Relaxed surfaces of SnSO5 (Pnma)

Miller indices refer to the conventional cell with roughly a = 7.3 Å, b = 6.7 Å, c = 7.5 Å. A slab's termination, or an adsorbate's site, needn't be the most stable one. Unless it was free, the lattice is the bulk crystal's, which may come from another functional.

A (011) slab (60 O, 12 S and 12 Sn atoms), relaxed in r2SCAN:
84
Lattice="7.2134 0 0 0 10.0258 0 0 0 30.9582" pbc="T T F"
O 6.322 2.95 7.277
O 4.498 7.963 7.277
S 6.272 2.521 8.621
S 4.548 7.534 8.621
O 6.184 1.029 8.74
O 4.636 6.042 8.74
O 0.304 2.903 9.404
O 5.068 3.041 9.371
O 3.303 7.916 9.404
O 5.752 8.054 9.371
O 2.653 4.412 9.9
O 0.954 9.425 9.9
Sn 4.525 4.752 10.366
Sn 6.295 9.765 10.366
Sn 0.896 4.448 10.645
Sn 2.71 9.46 10.645
O 4.447 0.207 10.867
O 6.373 5.22 10.867
O 6.865 1.274 11.763
O 3.955 6.287 11.763
O 2.067 0.968 12.048
O 1.54 5.981 12.048
O 4.329 3.402 12.094
O 6.491 8.415 12.094
O 1.085 3.161 12.224
O 2.522 8.174 12.224
S 0.872 1.712 12.471
S 2.734 6.725 12.471
S 4.503 3.219 13.537
S 6.317 8.232 13.537
O 4.688 1.779 13.791
O 6.132 6.792 13.791
O 0.661 1.61 13.918
O 2.946 6.623 13.918
O 5.702 3.954 13.997
O 5.118 8.967 13.997
O 3.282 3.668 14.253
O 0.324 8.681 14.253
O 0.895 4.965 14.919
O 2.712 9.978 14.919
Sn 4.519 0.407 15.412
Sn 6.301 5.42 15.412
Sn 0.912 0.243 15.546
Sn 2.694 5.256 15.546
O 6.319 0.697 16.039
O 4.501 5.71 16.039
O 3.931 1.995 16.705
O 6.889 7.008 16.705
O 1.512 1.709 16.961
O 6.553 4.052 17.041
O 2.095 6.721 16.961
O 4.268 9.065 17.041
O 2.526 3.884 17.167
O 1.081 8.897 17.167
S 2.71 2.444 17.421
S 0.897 7.457 17.421
S 6.341 3.951 18.487
S 4.479 8.964 18.487
O 6.129 2.502 18.734
O 4.691 7.515 18.734
O 2.884 2.26 18.865
O 5.147 4.694 18.91
O 0.723 7.273 18.865
O 5.674 9.707 18.91
O 0.348 4.389 19.195
O 3.258 9.402 19.195
O 0.84 0.443 20.091
O 2.767 5.456 20.091
Sn 6.317 1.215 20.313
Sn 4.503 6.228 20.313
Sn 2.688 0.911 20.592
Sn 0.919 5.924 20.592
O 4.561 1.251 21.059
O 6.259 6.264 21.059
O 2.145 2.622 21.587
O 6.909 2.76 21.554
O 1.462 7.635 21.587
O 3.911 7.773 21.554
O 1.03 4.634 22.218
O 2.577 9.647 22.218
S 0.942 3.142 22.337
S 2.665 8.155 22.337
O 0.891 2.713 23.681
O 2.715 7.726 23.681

A (010) slab (40 O, 8 S and 8 Sn atoms), relaxed in r2SCAN:
56
Lattice="7.2134 0 0 0 7.5349 0 0 0 26.5486" pbc="T T F"
O 2.745 5.297 7.054
O 6.352 6.006 7.054
O 2.707 1.344 7.911
O 6.314 2.423 7.911
S 2.705 4.702 8.337
S 6.312 6.6 8.337
Sn 0.904 1.885 8.454
Sn 4.51 1.882 8.454
O 1.467 3.861 8.547
O 5.074 7.441 8.547
O 3.931 3.857 8.628
O 0.324 7.445 8.628
O 6.291 5.586 9.436
O 2.685 5.716 9.436
O 4.526 1.812 10.51
O 0.919 1.955 10.51
Sn 2.69 5.631 11.525
Sn 6.297 5.671 11.525
O 2.114 0.162 11.587
O 6.884 0.204 11.621
O 3.277 3.563 11.621
O 5.72 3.605 11.587
O 0.879 4.994 11.627
O 4.486 6.308 11.627
S 0.91 1.009 11.662
S 4.517 2.758 11.662
O 0.924 1.856 12.848
O 4.531 1.911 12.848
O 2.683 5.624 13.701
O 6.29 5.679 13.701
O 2.727 1.227 14.922
O 6.334 2.541 14.922
O 3.936 3.971 14.928
S 2.696 4.777 14.887
S 6.303 6.526 14.887
O 0.329 7.331 14.928
Sn 0.916 1.864 15.023
Sn 4.523 1.904 15.023
O 1.493 3.93 14.962
O 5.1 7.373 14.962
O 6.294 5.58 16.039
O 2.687 5.722 16.039
O 4.529 1.819 17.113
O 0.922 1.949 17.113
O 6.889 0.09 17.921
O 3.282 3.678 17.921
O 2.14 0.094 18.002
O 5.746 3.674 18.002
Sn 6.31 5.65 18.095
Sn 2.703 5.653 18.095
S 0.902 0.935 18.212
S 4.509 2.832 18.212
O 0.9 5.111 18.638
O 4.506 6.191 18.638
O 0.861 1.529 19.495
O 4.468 2.238 19.495
